Relaxed crystal structures

ZnSnP14 (Pnma), relaxed in HSE06:
{"group": "Pnma", "cell": {"a": 13.008, "b": 9.776, "c": 10.712}, "sites": [["Zn", "4c", 0.1734, 0.25, -0.0071], ["Sn", "4c", 0.3271, 0.25, 0.5917], ["P", "4c", 0.0255, 0.25, 0.8446], ["P", "4c", 0.0945, 0.25, 0.3936], ["P", "4c", 0.3188, 0.25, 0.8449], ["P", "4c", 0.4527, 0.25, 0.2231], ["P", "8d", 0.0237, 0.5773, 0.852], ["P", "8d", 0.0564, 0.0825, 0.7132], ["P", "8d", 0.0865, 0.5774, 0.4092], ["P", "8d", 0.1418, 0.0511, 0.1244], ["P", "8d", 0.1852, 0.0781, 0.3198]]}

Li5TiP3 (C2/c), relaxed in HSE06:
{"group": "C2/c", "cell": {"a": 12.984, "b": 5.853, "c": 8.19, "beta": 108.37}, "sites": [["Li", "4e", 0, 0.2718, 0.25], ["Li", "8f", 0.1703, 0.2409, 0.5729], ["Li", "8f", 0.1716, 0.2607, 0.098], ["Ti", "4e", 0, 0.766, 0.25], ["P", "4a", 0, 0, 0], ["P", "8f", 0.1537, 0.4646, 0.8258]]}

Li5TiP3 (P21/c), relaxed in HSE06:
{"group": "P2_1/c", "cell": {"a": 9.297, "b": 5.884, "c": 11.641, "beta": 108.18}, "sites": [["Ti", "4e", 0.1795, 0.0029, 0.0443], ["P", "4e", -0.0006, 0.2165, 0.1143], ["P", "4e", 0.3242, 0.2388, 0.964], ["P", "4e", 0.3254, 0.7735, 0.1988], ["Li", "4e", 0.1639, 0.5032, 0.0417], ["Li", "4e", 0.1663, -0.0102, 0.3014], ["Li", "4e", 0.1648, 0.4888, 0.2812], ["Li", "4e", 0.5153, 0.0174, 0.1285], ["Li", "4e", 0.5003, 0.5176, 0.1245]]}

Li7NbP4 (P-43m), relaxed in HSE06:
{"group": "P-43m", "cell": {"a": 5.873}, "sites": [["Nb", "1a", 0, 0, 0], ["P", "4e", 0.2349, 0.2349, 0.2349], ["Li", "1b", 0.5, 0.5, 0.5], ["Li", "3c", 0, 0.5, 0.5], ["Li", "3d", 0.5, 0, 0]]}

SrMg2Bi2 (P-3m1), relaxed in HSE06:
{"group": "P-3m1", "cell": {"a": 4.815, "c": 7.982}, "sites": [["Sr", "1a", 0, 0, 0], ["Mg", "2d", "1/3", "2/3", 0.374], ["Bi", "2d", "1/3", "2/3", 0.7458]]}
